Relaxed structures from a DFT study of an O vacancy in amorphous In-Ga-Zn oxide (In:Ga:Zn = 3:2:1)

They can include metastable forms and reference structures, such as a clean host or a free molecule. Learned potentials proposed many of the starting structures, and made any amorphous part.

A periodic cell (Ga24In36O101Zn12), relaxed in HSE06:
173
Lattice="13.0706 0 0 0 13.0706 0 0 0 13.0706" pbc="T T T"
Ga 10.97 2.096 0.129
O 12.091 9.281 0.246
O 6.999 12.278 0.154
O 10.37 12.082 0.32
Ga 5.452 11.265 0.379
Zn 8.152 2.497 0.714
O 8.75 9.229 0.706
In 12.282 11.397 0.679
O 6.245 1.777 0.918
O 0.701 3.038 0.887
O 10.292 3.676 0.887
O 3.231 1.364 0.989
O 4.496 4.028 1.115
Ga 7.852 5.836 1.122
Zn 0.599 8.331 1.106
O 3.838 11.796 1.096
Zn 4.536 5.975 1.151
In 10.492 8.076 1.249
O 5.879 9.737 1.35
O 6.428 6.868 1.486
O 0.956 12.236 1.526
O 11.469 1.18 1.624
O 7.647 4.115 1.634
Ga 0.055 5.346 1.584
In 2.606 3.404 1.742
O 9.639 6.082 1.698
Ga 7.129 0.088 1.832
O 12.364 7.088 2.142
In 3.804 9.462 2.076
O 1.803 5.363 2.16
O 8.508 1.255 2.274
O 1.707 9.326 2.314
Ga 4.08 0.376 2.364
O 8.262 11.673 2.411
In 10.05 12.777 2.381
In 5.977 3.344 2.533
O 4.058 7.348 2.541
In 7.753 9.726 2.47
Ga 10.266 4.474 2.627
In 12.832 2.286 2.697
O 11.529 11.228 2.721
O 12.162 4.337 2.834
O 5.701 12.654 2.909
O 4.611 1.984 3.343
O 9.895 8.629 3.265
Ga 1.22 12.37 3.335
Zn 2.554 6.556 3.513
O 1.625 2.905 3.597
O 5.001 4.897 3.637
O 2.865 0.033 3.725
In 5.921 6.841 3.708
O 13.065 0.598 3.941
O 7.264 8.45 3.917
Ga 11.076 9.918 3.913
Ga 12.147 7.031 4.028
O 4.282 10.085 3.985
O 9.932 3.508 4.138
Ga 1.178 9.448 4.089
Zn 8.824 1.911 4.164
O 7.783 5.878 4.171
O 12.507 8.825 4.321
O 9.795 0.175 4.52
Ga 8.958 7.275 4.498
O 7.001 2.734 4.587
O 10.614 6.245 4.635
Zn 0.941 4.359 4.723
O 1.081 11.144 4.686
Zn 2.371 1.576 4.847
O 0.471 6.22 4.823
In 5.471 11.57 4.767
O 2.225 8.163 4.894
Ga 5.459 1.784 4.983
Ga 4.316 4.44 5.267
O 2.75 5.394 5.321
O 7.385 10.879 5.314
In 11.765 12.762 5.253
O 10.754 10.838 5.421
Zn 7.472 4.549 5.598
Zn 3.91 8.88 5.628
O 5.365 7.514 5.701
O 3.932 2.654 5.787
O 5.755 0.262 5.91
In 10.801 4.464 5.939
O 12.751 3.588 5.973
O 8.688 8.038 6.139
In 6.824 8.987 6.086
In 9.023 11.718 6.134
Ga 1.757 6.811 6.188
O 5.673 4.833 6.414
O 1.49 1.123 6.536
O 5 10.292 6.538
O 11.383 1.334 6.585
O 8.938 4.509 6.839
Ga 13.049 2.083 7.011
O 12.586 11.951 6.978
O 3.21 7.615 7.327
In 1.508 12.091 7.308
O 8.746 0.34 7.354
In 4.741 6.226 7.582
O 0.808 6.769 7.722
O 11.238 8.29 7.7
In 6.75 0.637 7.788
In 11.971 10.169 7.766
In 3.621 2.47 7.934
O 9.739 10.645 7.935
Ga 10.327 1.119 8.026
O 5.759 2.401 8.075
O 11.296 4.998 8.098
In 9.225 8.531 8.074
O 3.388 12.165 8.126
O 7.17 9.057 8.217
Ga 4.794 11.006 8.2
O 1.08 9.976 8.261
O 3.573 4.533 8.426
Zn 12.086 6.737 8.374
O 12.877 2.094 8.847
In 9.244 4.938 8.893
In 1.895 8.067 8.925
O 6.1 12.112 8.872
O 9.9 2.552 9.097
O 1.059 12.669 9.313
O 5.513 6.807 9.39
O 4.624 9.643 9.492
O 10.784 0.08 9.594
O 9.02 7.057 9.566
Ga 6.127 8.534 9.591
Ga 6.374 3.04 9.687
In 11.893 3.642 9.708
O 7.407 4.527 9.728
Zn 9.864 11.264 9.762
In 2.983 0.496 9.9
O 7.229 1.429 10.048
O 11.925 10.434 9.957
O 12.684 7.48 10.225
In 0.96 10.811 10.316
In 3.095 4.509 10.404
In 12.722 0.533 10.486
O 2.471 6.504 10.506
In 9.211 1.165 10.595
O 0.695 4.187 10.702
O 10.441 4.677 10.674
O 2.246 9.112 10.741
O 8.479 12.19 10.893
In 6.364 12.691 10.911
O 5.233 3.799 10.99
O 9.476 9.571 11.039
In 6.289 5.754 11.059
In 11.499 8.858 11.236
Ga 3.853 10.185 11.169
O 2.812 11.719 11.205
O 4.659 0.827 11.261
Ga 8.727 7.763 11.283
O 6.875 8.167 11.296
O 1.564 1.186 11.507
In 0.502 6.138 11.475
O 12.11 2.185 11.733
O 5.504 10.917 11.655
Ga 3.042 7.587 11.977
O 0.152 11.972 11.966
Ga 0.974 2.866 12.102
O 2.774 3.541 12.181
O 8.064 5.947 12.318
O 4.671 6.557 12.329
O 10.319 7.374 12.284
O 9.317 1.75 12.489
In 4.623 2.411 12.637
In 10.305 5.265 12.571
In 8.799 11.017 12.638
O 3.907 9.067 12.771
O 12.383 5.406 12.994
O 1.541 7.207 12.961
In 2.174 12.777 12.971
Zn 5.867 8.217 13.052

A periodic cell (Ga24In36O101Zn12), relaxed in r2SCAN:
173
Lattice="13.0706 0 0 0 13.0706 0 0 0 13.0706" pbc="T T T"
O 7.01 12.261 0.131
Ga 10.952 2.083 0.176
O 12.095 9.215 0.234
O 10.367 12.036 0.332
Ga 5.462 11.247 0.379
Zn 8.15 2.498 0.677
O 8.784 9.155 0.672
In 12.27 11.318 0.729
O 10.313 3.73 0.779
O 6.263 1.768 0.872
O 0.632 3.09 0.923
O 3.213 1.339 1.006
Ga 7.921 5.831 1.032
O 4.541 4.038 1.085
Zn 0.624 8.295 1.107
O 3.836 11.746 1.129
Zn 4.587 5.977 1.154
In 10.528 7.962 1.221
O 5.912 9.725 1.346
O 6.49 6.865 1.454
O 7.72 4.116 1.61
Ga 0.05 5.321 1.579
O 0.916 12.227 1.611
O 11.453 1.182 1.683
In 2.608 3.435 1.677
Ga 7.133 0.086 1.805
O 9.606 6.119 1.789
In 3.797 9.481 2.05
O 1.801 5.373 2.181
O 12.387 7.09 2.167
O 8.507 1.257 2.263
O 1.682 9.359 2.309
Ga 4.083 0.377 2.373
In 7.81 9.689 2.445
O 8.253 11.663 2.417
In 10.037 12.761 2.384
In 6.023 3.357 2.481
Ga 10.236 4.472 2.526
O 4.082 7.367 2.507
In 12.816 2.314 2.743
O 11.541 11.246 2.785
O 12.134 4.365 2.853
O 5.71 12.653 2.898
O 4.646 1.992 3.268
O 9.892 8.645 3.278
Ga 1.236 12.367 3.402
Zn 2.559 6.605 3.474
O 1.64 2.928 3.58
O 5.057 4.944 3.558
In 5.954 6.895 3.665
O 2.893 0.036 3.775
O 0.078 0.655 4.048
Ga 12.157 7.035 4.045
O 7.263 8.504 3.958
Ga 11.068 9.921 3.959
O 4.281 10.076 3.983
Zn 8.831 1.907 4.147
O 9.948 3.486 4.056
Ga 1.175 9.461 4.096
O 7.795 5.908 4.163
O 12.509 8.834 4.366
O 9.786 0.18 4.54
O 7.021 2.739 4.533
Ga 8.982 7.287 4.512
Zn 0.998 4.389 4.691
O 10.631 6.275 4.699
Zn 2.305 1.591 4.837
O 0.473 6.22 4.842
O 1.097 11.146 4.759
In 5.48 11.568 4.758
Ga 5.483 1.77 4.899
O 2.235 8.158 4.851
Ga 4.371 4.516 5.178
O 2.787 5.43 5.278
In 11.757 12.823 5.282
O 7.395 10.923 5.384
Zn 7.468 4.54 5.501
O 10.806 10.851 5.492
O 3.947 2.705 5.609
Zn 3.894 8.902 5.637
O 5.366 7.53 5.707
In 10.834 4.419 5.835
O 5.754 0.287 5.891
O 12.814 3.675 6.015
In 6.837 9.011 6.111
Ga 1.763 6.822 6.178
O 8.692 8.015 6.176
In 9.044 11.771 6.195
O 5.708 4.812 6.383
O 4.956 10.334 6.55
O 11.387 1.462 6.564
O 1.626 1.345 6.688
O 8.952 4.387 6.711
O 12.606 12.08 7.034
Ga 13.062 2.186 7.099
O 3.184 7.681 7.295
O 8.801 0.435 7.404
In 1.538 12.127 7.383
In 4.758 6.284 7.525
In 3.576 2.715 7.636
O 0.791 6.733 7.706
O 11.26 8.304 7.74
In 11.974 10.213 7.71
In 6.765 0.644 7.772
O 9.752 10.665 7.946
Ga 10.413 1.254 8.087
O 5.605 2.317 8.099
In 9.24 8.533 8.117
O 11.193 5.008 8.248
O 7.194 9.095 8.24
Ga 4.785 11.055 8.212
O 3.436 12.325 8.203
O 3.549 4.7 8.29
O 1.093 10.013 8.252
Zn 12.076 6.716 8.377
In 9.111 4.897 8.71
O 12.607 2.112 8.887
In 1.877 8.019 8.937
O 6.156 12.086 8.857
O 9.817 2.655 9.2
O 2.774 2.329 9.426
O 5.538 6.843 9.35
O 1.052 12.662 9.382
O 9.027 6.951 9.546
O 4.601 9.664 9.475
O 10.766 0.112 9.612
Ga 6.127 8.573 9.6
Ga 6.274 2.994 9.675
O 7.353 4.47 9.67
Zn 9.908 11.263 9.768
In 11.734 3.699 9.925
O 11.896 10.434 9.942
O 7.193 1.409 10.024
In 2.958 0.399 10.088
O 12.747 7.468 10.206
In 2.971 4.297 10.284
In 0.926 10.761 10.354
In 12.698 0.523 10.542
O 2.509 6.414 10.501
In 9.165 1.127 10.613
O 0.666 4.144 10.736
O 2.247 9.06 10.742
O 8.488 12.142 10.879
In 6.372 12.651 10.91
O 5.17 3.78 10.964
In 6.226 5.73 11.014
O 9.466 9.495 10.984
In 11.492 8.805 11.21
Ga 3.845 10.133 11.186
O 4.667 0.764 11.313
Ga 8.708 7.674 11.28
O 6.88 8.19 11.29
O 2.776 11.642 11.292
In 0.576 6.123 11.491
O 1.493 1.122 11.656
O 5.499 10.882 11.653
O 12.074 2.169 11.772
Ga 3.092 7.519 11.967
O 0.127 11.899 12.015
In 10.447 5.086 12.127
Ga 0.961 2.844 12.152
O 8.053 5.909 12.219
O 10.33 7.261 12.222
O 2.732 3.55 12.285
O 4.722 6.558 12.336
O 9.312 1.664 12.525
In 4.599 2.408 12.628
In 8.811 10.951 12.612
O 3.916 9.035 12.779
O 12.391 5.484 12.996
O 1.607 7.188 12.991
Zn 5.902 8.213 13.05
In 2.136 12.719 13.063

A periodic cell (Ga24In36O101Zn12), relaxed in HSE06:
173
Lattice="13.0706 0 0 0 13.0706 0 0 0 13.0706" pbc="T T T"
Ga 10.942 2.108 0.174
O 12.082 9.214 0.237
O 7.013 12.24 0.166
O 10.346 12.042 0.332
Ga 5.455 11.244 0.378
Zn 8.104 2.465 0.665
O 8.79 9.175 0.69
In 12.25 11.326 0.693
O 10.317 3.762 0.766
O 6.224 1.759 0.877
O 0.673 3.053 0.929
O 3.205 1.34 0.999
Ga 7.913 5.824 1.009
O 4.495 4.035 1.097
Zn 4.592 5.976 1.147
Zn 0.615 8.298 1.093
O 3.851 11.767 1.136
In 10.51 7.957 1.228
O 5.903 9.725 1.347
O 6.489 6.858 1.455
O 7.671 4.109 1.557
Ga 0.056 5.332 1.596
O 0.916 12.2 1.563
O 11.422 1.207 1.68
In 2.605 3.411 1.732
Ga 7.128 0.055 1.837
O 9.581 6.119 1.8
In 3.812 9.472 2.067
O 1.798 5.359 2.198
O 12.377 7.08 2.167
O 8.491 1.242 2.251
O 1.711 9.318 2.3
Ga 4.073 0.384 2.37
In 7.798 9.694 2.436
In 10.036 12.758 2.388
In 5.999 3.357 2.464
Ga 10.245 4.48 2.513
O 4.095 7.367 2.521
O 8.247 11.658 2.472
In 12.813 2.3 2.725
O 11.519 11.224 2.728
O 12.136 4.346 2.84
O 5.702 12.701 2.952
O 4.605 2.023 3.267
O 9.895 8.627 3.273
Ga 1.216 12.368 3.357
Zn 2.563 6.607 3.475
O 1.609 2.919 3.61
O 5.072 4.951 3.56
O 2.858 0.056 3.743
In 5.966 6.904 3.66
Ga 11.067 9.921 3.925
O 0.02 0.62 3.983
O 9.92 3.515 4.044
Ga 12.151 7.041 4.048
O 7.258 8.522 3.95
O 4.3 10.089 3.982
Zn 8.831 1.913 4.122
Ga 1.173 9.453 4.072
O 7.778 5.926 4.2
O 12.505 8.836 4.334
O 9.801 0.196 4.527
O 7.001 2.736 4.519
Ga 8.983 7.292 4.51
Zn 0.95 4.385 4.714
O 10.629 6.279 4.701
O 1.089 11.138 4.691
In 5.48 11.575 4.779
Zn 2.278 1.57 4.864
Ga 5.467 1.766 4.874
O 0.456 6.226 4.861
O 2.229 8.161 4.853
Ga 4.345 4.521 5.151
O 2.768 5.427 5.28
In 11.764 12.807 5.285
O 7.377 10.946 5.433
O 10.776 10.865 5.431
Zn 7.44 4.535 5.517
O 3.942 2.705 5.636
Zn 3.898 8.911 5.628
O 5.385 7.545 5.711
In 10.799 4.429 5.817
O 5.726 0.305 5.9
O 12.749 3.652 6.019
In 6.843 9.024 6.11
Ga 1.762 6.83 6.178
O 8.693 8.04 6.16
In 9.062 11.751 6.186
O 5.651 4.803 6.394
O 1.48 1.214 6.614
O 11.371 1.394 6.598
O 4.946 10.346 6.554
O 8.944 4.423 6.725
O 12.603 11.982 6.998
Ga 13.024 2.16 7.099
O 3.191 7.688 7.29
O 8.793 0.389 7.407
In 1.506 12.18 7.392
In 4.788 6.339 7.521
In 3.846 2.871 7.672
O 0.811 6.752 7.719
O 11.266 8.285 7.727
In 6.777 0.616 7.753
In 12.005 10.169 7.761
O 9.779 10.644 7.94
Ga 10.385 1.217 8.104
O 5.801 2.376 8.11
In 9.253 8.529 8.092
O 7.211 9.103 8.228
Ga 4.761 11.062 8.215
O 3.402 12.308 8.217
O 11.191 5.004 8.277
O 1.102 10.001 8.289
O 3.609 4.783 8.355
Zn 12.093 6.71 8.396
In 9.13 4.922 8.72
O 12.62 2.115 8.899
In 1.901 8.031 8.934
O 6.118 12.116 8.86
O 9.818 2.614 9.215
O 2.858 2.339 9.322
O 5.599 6.862 9.337
O 1.037 12.672 9.387
O 9.042 6.976 9.537
O 4.621 9.676 9.484
O 10.77 0.087 9.629
Ga 6.156 8.6 9.602
Ga 6.387 2.986 9.75
O 7.418 4.484 9.722
Zn 9.907 11.229 9.771
In 11.731 3.682 9.924
O 11.913 10.393 9.962
In 2.95 0.425 10.061
O 7.223 1.383 10.098
O 12.718 7.436 10.24
In 2.946 4.288 10.278
In 0.932 10.771 10.353
O 2.507 6.418 10.506
In 12.697 0.526 10.551
In 9.188 1.084 10.639
O 0.671 4.138 10.738
O 2.256 9.062 10.737
O 8.475 12.116 10.887
In 6.359 12.654 10.911
O 5.222 3.768 10.978
In 6.214 5.73 11.006
O 9.489 9.488 11.015
In 11.492 8.783 11.23
Ga 3.842 10.146 11.185
O 4.654 0.774 11.293
Ga 8.706 7.668 11.277
O 6.899 8.251 11.29
O 2.767 11.652 11.288
In 0.595 6.114 11.493
O 1.509 1.125 11.631
O 5.485 10.911 11.656
O 12.089 2.159 11.789
Ga 3.09 7.532 11.962
O 0.106 11.912 11.991
In 10.5 5.09 12.118
Ga 0.973 2.839 12.155
O 2.75 3.533 12.235
O 8.015 5.953 12.206
O 10.321 7.246 12.245
O 4.724 6.569 12.327
O 9.313 1.703 12.514
In 4.584 2.405 12.623
In 8.813 10.942 12.611
O 3.923 9.044 12.769
O 12.431 5.46 13
O 1.611 7.191 12.984
Zn 5.905 8.211 13.039
In 2.144 12.729 13.047
